Relaxed structures: P4/nmm BiOF(001) on F-43m InP(100)

5 cells of BiOF(001) on 4 of InP(100), with [2-10] along [01-1]; the film is strained by −0.2% and −0.2% in the plane and +0.5% along its normal. The learned potential PET-MAD placed the film on the substrate, for up to three pairs of terminations. DFT then relaxed up to 6 Å on each side of the interface, with the rest of the substrate held and the rest of the film rigid, and the same atoms of each slab alone.

The interface (30 Bi, 30 F, 32 In, 30 O and 32 P atoms), relaxed in r2SCAN+rVV10:
154
Lattice="0 8.3241 0 -8.3241 0 0 0 0 53.76" pbc="T T F"
In -0.001 0.005 6.75
In -4.163 4.167 6.75
P -4.161 1.784 6.955
P 0.001 2.387 6.958
P -8.323 5.946 6.955
P -4.161 6.549 6.958
In -6.242 2.08 8.51
In -2.084 2.08 8.511
In -6.246 6.242 8.511
In -2.08 6.242 8.51
P -6.236 4.16 9.999
P -2.088 4.161 9.999
P -6.25 8.323 9.999
P -2.074 8.322 9.999
In -4.162 0 11.462
In 0 0 11.462
In -4.162 4.162 11.462
In 0 4.162 11.462
P -4.162 2.081 12.934
P 0 2.081 12.934
P -4.162 6.243 12.934
P 0 6.243 12.934
In -6.243 2.081 14.405
In -2.081 2.081 14.405
In -6.243 6.243 14.405
In -2.081 6.243 14.405
P -6.243 0 15.877
P -2.081 0 15.877
P -6.243 4.162 15.877
P -2.081 4.162 15.877
In -4.162 0 17.348
In 0 0 17.348
In -4.162 4.162 17.348
In 0 4.162 17.348
P -4.162 2.081 18.82
P 0 2.081 18.82
P -4.162 6.243 18.82
P 0 6.243 18.82
In -6.243 2.081 20.291
In -2.081 2.081 20.291
In -6.243 6.243 20.291
In -2.081 6.243 20.291
P -6.243 0 21.763
P -2.081 0 21.763
P -6.243 4.162 21.763
P -2.081 4.162 21.763
In -4.162 0 23.234
In 0 0 23.234
In -4.162 4.162 23.234
In 0 4.162 23.234
P -8.317 2.09 24.708
P -4.211 2.07 24.703
P -8.277 6.231 24.723
P -4.17 6.254 24.706
In -2.115 2.118 26.134
In -6.264 1.993 26.246
In -2.066 6.331 26.151
In -6.206 6.179 26.263
P -2.546 4.252 27.646
P -1.638 0.096 27.692
P -6.078 4.05 27.825
P -6.408 8.233 27.813
In -0.18 4.077 28.041
In -4.003 0.069 28.206
F -4.264 1.531 30.054
F -3.427 7.011 30.147
F -0.8 3.441 30.217
F -6.289 5.641 30.486
F -7.86 0.396 30.648
Bi -2.035 1.178 31.139
Bi -3.793 4.604 31.107
Bi -7.061 2.773 31.211
Bi -0.293 6.25 31.215
Bi -5.477 7.817 31.192
O -2.889 2.87 32.325
O -2.082 5.371 32.325
O -5.359 3.683 32.447
O -7.88 4.517 32.435
O -3.693 0.356 32.462
O -0.388 2.04 32.508
O -4.567 6.17 32.491
O -1.235 7.836 32.486
O -6.215 1.202 32.605
O -7.105 7.011 32.615
Bi -4.473 2.009 33.739
Bi -1.258 3.756 33.73
Bi -7.932 0.404 33.802
Bi -6.224 5.281 33.79
Bi -2.936 7.022 33.767
F -2.074 1.21 34.603
F -7.143 2.987 34.633
F -3.673 4.533 34.575
F -0.467 6.016 34.608
F -5.221 7.83 34.649
F -7.888 0.352 36.508
F -4.559 2.017 36.508
F -1.229 3.681 36.508
F -6.223 5.346 36.508
F -2.894 7.011 36.508
Bi -2.063 1.186 37.361
Bi -7.057 2.851 37.361
Bi -3.728 4.516 37.361
Bi -0.398 6.181 37.361
Bi -5.392 7.845 37.361
O -3.727 0.353 38.662
O -6.224 1.185 38.662
O -0.398 2.018 38.662
O -2.895 2.85 38.662
O -5.392 3.683 38.662
O -7.889 4.515 38.662
O -2.062 5.347 38.662
O -4.559 6.18 38.662
O -7.057 7.012 38.662
O -1.23 7.845 38.662
Bi -7.887 0.355 39.963
Bi -4.557 2.019 39.963
Bi -1.227 3.684 39.963
Bi -6.222 5.349 39.963
Bi -2.892 7.014 39.963
F -2.065 1.183 40.815
F -7.059 2.848 40.815
F -3.73 4.512 40.815
F -0.4 6.177 40.815
F -5.395 7.842 40.815
F -7.831 0.381 42.695
F -4.502 2.045 42.695
F -1.172 3.71 42.695
F -6.167 5.375 42.695
F -2.837 7.04 42.695
Bi -2.122 1.163 43.568
Bi -7.117 2.827 43.568
Bi -3.787 4.492 43.568
Bi -0.457 6.157 43.568
Bi -5.452 7.822 43.568
O -3.749 0.347 44.852
O -6.253 1.177 44.863
O -0.419 2.012 44.852
O -2.923 2.842 44.863
O -5.413 3.677 44.852
O -7.918 4.507 44.863
O -2.084 5.342 44.852
O -4.588 6.172 44.863
O -7.078 7.006 44.852
O -1.259 7.837 44.863
Bi -7.997 0.267 46.165
Bi -4.668 1.932 46.165
Bi -1.338 3.597 46.165
Bi -6.333 5.262 46.165
Bi -3.003 6.926 46.165
F -1.898 1.337 46.986
F -6.893 3.001 46.986
F -3.563 4.666 46.986
F -0.233 6.331 46.986
F -5.228 7.996 46.986

The strained slab of P4/nmm BiOF(001) alone (30 Bi, 30 F and 30 O atoms), relaxed in r2SCAN+rVV10:
90
Lattice="0 8.3241 0 -8.3241 0 0 0 0 30.24" pbc="T T F"
F -7.858 0.582 6.829
F -4.387 1.928 6.832
F -1.127 3.394 6.809
F -5.957 5.463 6.803
F -3.141 6.95 6.841
Bi -2.151 1.271 7.611
Bi -7.185 2.735 7.611
Bi -3.858 4.579 7.617
Bi -5.354 7.819 7.619
Bi -0.442 6.197 7.699
O -6.246 1.187 8.946
O -2.909 2.847 8.943
O -5.412 3.693 8.921
O -7.932 4.52 8.894
O -2.091 5.351 8.905
O -7.085 7.004 8.903
O -1.25 7.832 8.919
O -3.75 0.352 8.956
O -0.422 2.01 8.971
O -4.585 6.183 8.966
Bi -7.924 0.333 10.223
Bi -4.614 2.035 10.217
Bi -1.288 3.707 10.222
Bi -6.275 5.316 10.222
Bi -2.927 7.045 10.249
F -2.031 1.082 11.088
F -7.013 2.925 11.076
F -3.684 4.51 11.078
F -0.4 6.153 11.067
F -5.378 7.831 11.091
F -7.89 0.347 12.98
F -4.561 2.012 12.98
F -1.231 3.676 12.98
F -6.226 5.341 12.98
F -2.896 7.006 12.98
Bi -2.065 1.181 13.833
Bi -7.059 2.846 13.833
Bi -3.729 4.511 13.833
Bi -0.4 6.176 13.833
Bi -5.394 7.84 13.833
O -3.729 0.348 15.134
O -6.226 1.181 15.134
O -0.4 2.013 15.134
O -2.897 2.845 15.134
O -5.394 3.678 15.134
O -7.891 4.51 15.134
O -2.064 5.343 15.134
O -4.561 6.175 15.134
O -7.059 7.007 15.134
O -1.232 7.84 15.134
Bi -7.889 0.35 16.435
Bi -4.559 2.015 16.435
Bi -1.229 3.679 16.435
Bi -6.224 5.344 16.435
Bi -2.894 7.009 16.435
F -2.067 1.178 17.288
F -7.061 2.843 17.288
F -3.732 4.508 17.288
F -0.402 6.172 17.288
F -5.397 7.837 17.288
F -7.833 0.376 19.167
F -4.504 2.041 19.167
F -1.174 3.705 19.167
F -6.168 5.37 19.167
F -2.839 7.035 19.167
Bi -2.124 1.158 20.04
Bi -7.119 2.822 20.04
Bi -3.789 4.487 20.04
Bi -0.459 6.152 20.04
Bi -5.454 7.817 20.04
O -3.751 0.342 21.325
O -6.255 1.172 21.335
O -0.421 2.007 21.325
O -2.925 2.837 21.335
O -5.415 3.672 21.325
O -7.92 4.502 21.335
O -2.086 5.337 21.325
O -4.59 6.167 21.335
O -7.08 7.001 21.325
O -1.261 7.832 21.335
Bi -8 0.262 22.638
Bi -4.67 1.927 22.638
Bi -1.34 3.592 22.638
Bi -6.335 5.257 22.638
Bi -3.005 6.921 22.638
F -1.9 1.332 23.459
F -6.894 2.997 23.459
F -3.565 4.661 23.459
F -0.235 6.326 23.459
F -5.23 7.991 23.459

The interface (30 Bi, 30 F, 32 In, 30 O and 32 P atoms), relaxed in r2SCAN+rVV10:
154
Lattice="0 8.3241 0 -8.3241 0 0 0 0 56" pbc="T T F"
P -4.158 2.026 7.168
P -8.32 6.188 7.168
In -5.768 2.087 8.99
In -2.56 2.091 9
In -1.606 6.25 8.99
In -6.722 6.253 9
P -6.248 0.008 10.402
P -2.081 0.005 10.398
P -6.243 4.167 10.398
P -2.086 4.17 10.402
In -0.003 0.025 11.897
In -0.002 4.137 11.893
In -4.165 4.187 11.897
In -4.164 8.3 11.893
P -4.162 2.081 13.361
P 0 2.081 13.361
P -4.162 6.243 13.361
P 0 6.243 13.361
In -6.243 2.081 14.833
In -2.081 2.081 14.833
In -6.243 6.243 14.833
In -2.081 6.243 14.833
P -6.243 0 16.304
P -2.081 0 16.304
P -6.243 4.162 16.304
P -2.081 4.162 16.304
In -4.162 0 17.776
In 0 0 17.776
In -4.162 4.162 17.776
In 0 4.162 17.776
P -4.162 2.081 19.247
P 0 2.081 19.247
P -4.162 6.243 19.247
P 0 6.243 19.247
In -6.243 2.081 20.719
In -2.081 2.081 20.719
In -6.243 6.243 20.719
In -2.081 6.243 20.719
P -6.243 0 22.19
P -2.081 0 22.19
P -6.243 4.162 22.19
P -2.081 4.162 22.19
In -4.162 0 23.662
In 0 0 23.662
In -4.162 4.162 23.662
In 0 4.162 23.662
P -4.162 2.081 25.133
P 0 2.081 25.133
P -4.162 6.243 25.133
P 0 6.243 25.133
In -6.26 2.075 26.613
In -2.068 2.072 26.596
In -6.238 6.237 26.626
In -2.088 6.233 26.62
P -2.153 0.002 28.037
P -6.113 0.005 28.058
P -6.387 4.149 28.15
P -2.16 4.14 28.146
In -8.305 8.264 29.273
In -4.121 0.867 29.586
In -4.304 4.317 29.565
In -0.158 3.991 29.692
F -8.194 6.197 30.025
P -3.985 6.761 30.655
F -2.304 6.814 30.859
P -8.074 1.698 31.118
F -4.834 3.546 31.672
F -1.092 4.476 31.87
F -6.414 6.237 32.236
Bi -1.934 2.165 32.77
Bi -5.453 0.365 32.911
Bi -0.317 6.976 32.936
Bi -7.023 3.81 32.962
Bi -3.786 5.36 33.066
O -1.278 0.461 34.056
O -3.828 1.196 34.191
O -6.256 2.099 34.162
O -0.432 2.967 34.19
O -2.046 6.28 34.243
O -4.605 7.066 34.242
O -7.106 7.934 34.213
O -7.931 5.442 34.321
O -5.43 4.553 34.387
O -2.908 3.688 34.48
Bi -7.965 1.264 35.535
Bi -4.599 2.807 35.532
Bi -2.859 7.958 35.495
Bi -1.241 4.562 35.572
Bi -6.189 6.301 35.615
F -5.577 0.339 36.401
F -1.948 1.92 36.419
F -7.231 3.64 36.426
F -0.472 7.335 36.389
F -3.889 5.647 36.465
F -7.935 1.275 38.301
F -4.605 2.94 38.301
F -1.276 4.605 38.301
F -6.27 6.27 38.301
F -2.941 7.935 38.301
Bi -5.439 0.445 39.154
Bi -2.109 2.11 39.154
Bi -7.104 3.775 39.154
Bi -3.774 5.439 39.154
Bi -0.445 7.104 39.154
O -1.276 0.444 40.455
O -3.774 1.277 40.455
O -6.271 2.109 40.455
O -0.444 2.942 40.455
O -2.941 3.774 40.455
O -5.439 4.606 40.455
O -7.936 5.439 40.455
O -2.109 6.271 40.455
O -4.606 7.104 40.455
O -7.103 7.936 40.455
Bi -7.933 1.278 41.756
Bi -4.604 2.943 41.756
Bi -1.274 4.608 41.756
Bi -6.268 6.273 41.756
Bi -2.939 7.938 41.756
F -5.441 0.442 42.608
F -2.112 2.107 42.608
F -7.106 3.771 42.608
F -3.776 5.436 42.608
F -0.447 7.101 42.608
F -7.878 1.304 44.488
F -4.548 2.969 44.488
F -1.219 4.634 44.488
F -6.213 6.299 44.488
F -2.884 7.964 44.488
Bi -5.498 0.421 45.361
Bi -2.169 2.086 45.361
Bi -7.163 3.751 45.361
Bi -3.834 5.416 45.361
Bi -0.504 7.081 45.361
O -3.795 1.271 46.645
O -0.466 2.936 46.645
O -5.46 4.601 46.645
O -2.13 6.265 46.645
O -7.125 7.93 46.645
O -1.305 0.436 46.656
O -6.3 2.101 46.656
O -2.97 3.766 46.656
O -7.965 5.431 46.656
O -4.635 7.096 46.656
Bi -8.044 1.191 47.958
Bi -4.715 2.856 47.958
Bi -1.385 4.521 47.958
Bi -6.379 6.185 47.958
Bi -3.05 7.85 47.958
F -5.274 0.596 48.779
F -1.945 2.26 48.779
F -6.939 3.925 48.779
F -3.61 5.59 48.779
F -0.28 7.255 48.779
